Relaxed structures: ScV3B8

One point defect at a time was put into ScV3B8: B vacancy (site 1 of 2); B vacancy (site 2 of 2). The perfect cell has 48 atoms. Its lattice was held, and the atoms relaxed.

ScV3B8 (P6/mmm), relaxed in r2SCAN+D3(BJ)-ATM:
{"group": "P6/mmm", "cell": {"a": 3.004, "c": 12.556}, "sites": [["B", "4h", "1/3", "2/3", 0.1414], ["B", "4h", "1/3", "2/3", 0.381], ["Sc", "1a", 0, 0, 0], ["V", "1b", 0, 0, 0.5], ["V", "2e", 0, 0, 0.2643]]}

A neutral B vacancy (site 1 of 2) in ScV3B8 (P6/mmm), 48-atom cell, relaxed in r2SCAN:
{"group": "P3m1", "cell": {"a": 6.023, "c": 12.6}, "sites": [["B", "1a", 0, 0, 0.3773], ["B", "1a", 0, 0, 0.6189], ["B", "1a", 0, 0, 0.8608], ["B", "1c", "2/3", "1/3", 0.1418], ["B", "1c", "2/3", "1/3", 0.3784], ["B", "1c", "2/3", "1/3", 0.6185], ["B", "1c", "2/3", "1/3", 0.8597], ["B", "3d", 0.0004, 0.5002, 0.8591], ["B", "3d", 0.0004, 0.5002, 0.3798], ["B", "3d", 0.1664, 0.3327, 0.3798], ["B", "3d", 0.1665, 0.333, 0.6187], ["B", "3d", 0.1669, 0.3338, 0.859], ["B", "3d", 0.1692, 0.3384, 0.1457], ["B", "3d", 0.5001, 0.0002, 0.6189], ["B", "3d", 0.5004, 0.0008, 0.1421], ["Sc", "1b", "1/3", "2/3", 0.001], ["Sc", "3d", 0.3354, 0.1677, 0.0006], ["V", "1b", "1/3", "2/3", 0.2631], ["V", "1b", "1/3", "2/3", 0.4999], ["V", "1b", "1/3", "2/3", 0.7341], ["V", "3d", 0.3319, 0.166, 0.736], ["V", "3d", 0.3332, 0.1666, 0.2626], ["V", "3d", 0.3339, 0.167, 0.4996]]}

A neutral B vacancy (site 1 of 2) in ScV3B8 (P6/mmm), 48-atom cell, relaxed in PBEsol:
{"group": "P3m1", "cell": {"a": 6.009, "c": 12.477}, "sites": [["B", "1a", 0, 0, 0.3773], ["B", "1a", 0, 0, 0.6191], ["B", "1a", 0, 0, 0.8609], ["B", "1c", "2/3", "1/3", 0.1415], ["B", "1c", "2/3", "1/3", 0.3784], ["B", "1c", "2/3", "1/3", 0.6187], ["B", "1c", "2/3", "1/3", 0.86], ["B", "3d", 0.0003, 0.5002, 0.8595], ["B", "3d", 0.0003, 0.5002, 0.3797], ["B", "3d", 0.1664, 0.3328, 0.3797], ["B", "3d", 0.1665, 0.333, 0.6188], ["B", "3d", 0.1669, 0.3337, 0.8593], ["B", "3d", 0.1683, 0.3367, 0.1451], ["B", "3d", 0.5001, 0.0002, 0.619], ["B", "3d", 0.5003, 0.0006, 0.1416], ["Sc", "1b", "1/3", "2/3", 0.001], ["Sc", "3d", 0.3352, 0.1676, 0.0004], ["V", "1b", "1/3", "2/3", 0.2628], ["V", "1b", "1/3", "2/3", 0.4999], ["V", "1b", "1/3", "2/3", 0.7347], ["V", "3d", 0.332, 0.166, 0.7365], ["V", "3d", 0.3332, 0.1666, 0.2623], ["V", "3d", 0.3337, 0.1668, 0.4996]]}

A neutral B vacancy (site 1 of 2) in ScV3B8 (P6/mmm), 48-atom cell, relaxed in r2SCAN+D3(BJ)-ATM:
{"group": "P3m1", "cell": {"a": 6.009, "c": 12.556}, "sites": [["B", "1a", 0, 0, 0.3774], ["B", "1a", 0, 0, 0.619], ["B", "1a", 0, 0, 0.8608], ["B", "1c", "2/3", "1/3", 0.1418], ["B", "1c", "2/3", "1/3", 0.3784], ["B", "1c", "2/3", "1/3", 0.6185], ["B", "1c", "2/3", "1/3", 0.8598], ["B", "3d", 0.0003, 0.5002, 0.8591], ["B", "3d", 0.0004, 0.5002, 0.3798], ["B", "3d", 0.1664, 0.3327, 0.3798], ["B", "3d", 0.1665, 0.333, 0.6187], ["B", "3d", 0.1669, 0.3338, 0.859], ["B", "3d", 0.169, 0.3379, 0.1455], ["B", "3d", 0.5001, 0.0002, 0.6189], ["B", "3d", 0.5004, 0.0007, 0.142], ["Sc", "1b", "1/3", "2/3", 0.0011], ["Sc", "3d", 0.3353, 0.1677, 0.0006], ["V", "1b", "1/3", "2/3", 0.2631], ["V", "1b", "1/3", "2/3", 0.4999], ["V", "1b", "1/3", "2/3", 0.7342], ["V", "3d", 0.332, 0.166, 0.736], ["V", "3d", 0.3331, 0.1665, 0.2626], ["V", "3d", 0.3338, 0.1669, 0.4996]]}

A neutral B vacancy (site 2 of 2) in ScV3B8 (P6/mmm), 48-atom cell, relaxed in r2SCAN:
{"group": "P3m1", "cell": {"a": 6.023, "c": 12.6}, "sites": [["B", "1a", 0, 0, 0.1459], ["B", "1a", 0, 0, 0.6149], ["B", "1a", 0, 0, 0.8584], ["B", "1c", "2/3", "1/3", 0.1446], ["B", "1c", "2/3", "1/3", 0.3812], ["B", "1c", "2/3", "1/3", 0.6161], ["B", "1c", "2/3", "1/3", 0.8581], ["B", "3d", 0.0002, 0.5001, 0.618], ["B", "3d", 0.0003, 0.5002, 0.143], ["B", "3d", 0.001, 0.5005, 0.3811], ["B", "3d", 0.1638, 0.3275, 0.381], ["B", "3d", 0.1665, 0.3331, 0.8584], ["B", "3d", 0.1666, 0.3332, 0.6174], ["B", "3d", 0.1667, 0.3334, 0.143], ["B", "3d", 0.5, 0, 0.8585], ["Sc", "1b", "1/3", "2/3", 0.9998], ["Sc", "3d", 0.3333, 0.1666, 0.0003], ["V", "1b", "1/3", "2/3", 0.265], ["V", "1b", "1/3", "2/3", 0.4992], ["V", "1b", "1/3", "2/3", 0.7356], ["V", "3d", 0.3323, 0.1661, 0.2652], ["V", "3d", 0.3334, 0.1667, 0.7351], ["V", "3d", 0.3337, 0.1668, 0.4991]]}

A neutral B vacancy (site 2 of 2) in ScV3B8 (P6/mmm), 48-atom cell, relaxed in PBEsol:
{"group": "P3m1", "cell": {"a": 6.009, "c": 12.477}, "sites": [["B", "1a", 0, 0, 0.1453], ["B", "1a", 0, 0, 0.6153], ["B", "1a", 0, 0, 0.8588], ["B", "1c", "2/3", "1/3", 0.144], ["B", "1c", "2/3", "1/3", 0.381], ["B", "1c", "2/3", "1/3", 0.6165], ["B", "1c", "2/3", "1/3", 0.8585], ["B", "3d", 0.0001, 0.5001, 0.6182], ["B", "3d", 0.0003, 0.5001, 0.1425], ["B", "3d", 0.001, 0.5005, 0.3809], ["B", "3d", 0.1633, 0.3265, 0.3808], ["B", "3d", 0.1665, 0.3331, 0.8588], ["B", "3d", 0.1665, 0.3331, 0.6176], ["B", "3d", 0.1667, 0.3333, 0.1425], ["B", "3d", 0.5, 0.0001, 0.8589], ["Sc", "1b", "1/3", "2/3", 0.9999], ["Sc", "3d", 0.3332, 0.1666, 0.0003], ["V", "1b", "1/3", "2/3", 0.2643], ["V", "1b", "1/3", "2/3", 0.4993], ["V", "1b", "1/3", "2/3", 0.7362], ["V", "3d", 0.3326, 0.1663, 0.2645], ["V", "3d", 0.3334, 0.1667, 0.7358], ["V", "3d", 0.3336, 0.1668, 0.4991]]}

A neutral B vacancy (site 2 of 2) in ScV3B8 (P6/mmm), 48-atom cell, relaxed in r2SCAN+D3(BJ)-ATM:
{"group": "P3m1", "cell": {"a": 6.009, "c": 12.556}, "sites": [["B", "1a", 0, 0, 0.1458], ["B", "1a", 0, 0, 0.615], ["B", "1a", 0, 0, 0.8585], ["B", "1c", "2/3", "1/3", 0.1445], ["B", "1c", "2/3", "1/3", 0.3811], ["B", "1c", "2/3", "1/3", 0.6162], ["B", "1c", "2/3", "1/3", 0.8581], ["B", "3d", 0.0002, 0.5001, 0.618], ["B", "3d", 0.0003, 0.5002, 0.1429], ["B", "3d", 0.001, 0.5005, 0.3811], ["B", "3d", 0.1636, 0.3271, 0.381], ["B", "3d", 0.1665, 0.3331, 0.8584], ["B", "3d", 0.1666, 0.3332, 0.6175], ["B", "3d", 0.1667, 0.3334, 0.1429], ["B", "3d", 0.5, 0, 0.8586], ["Sc", "1b", "1/3", "2/3", 0.9998], ["Sc", "3d", 0.3333, 0.1666, 0.0003], ["V", "1b", "1/3", "2/3", 0.2649], ["V", "1b", "1/3", "2/3", 0.4993], ["V", "1b", "1/3", "2/3", 0.7357], ["V", "3d", 0.3322, 0.1661, 0.2651], ["V", "3d", 0.3334, 0.1667, 0.7352], ["V", "3d", 0.3336, 0.1668, 0.4991]]}
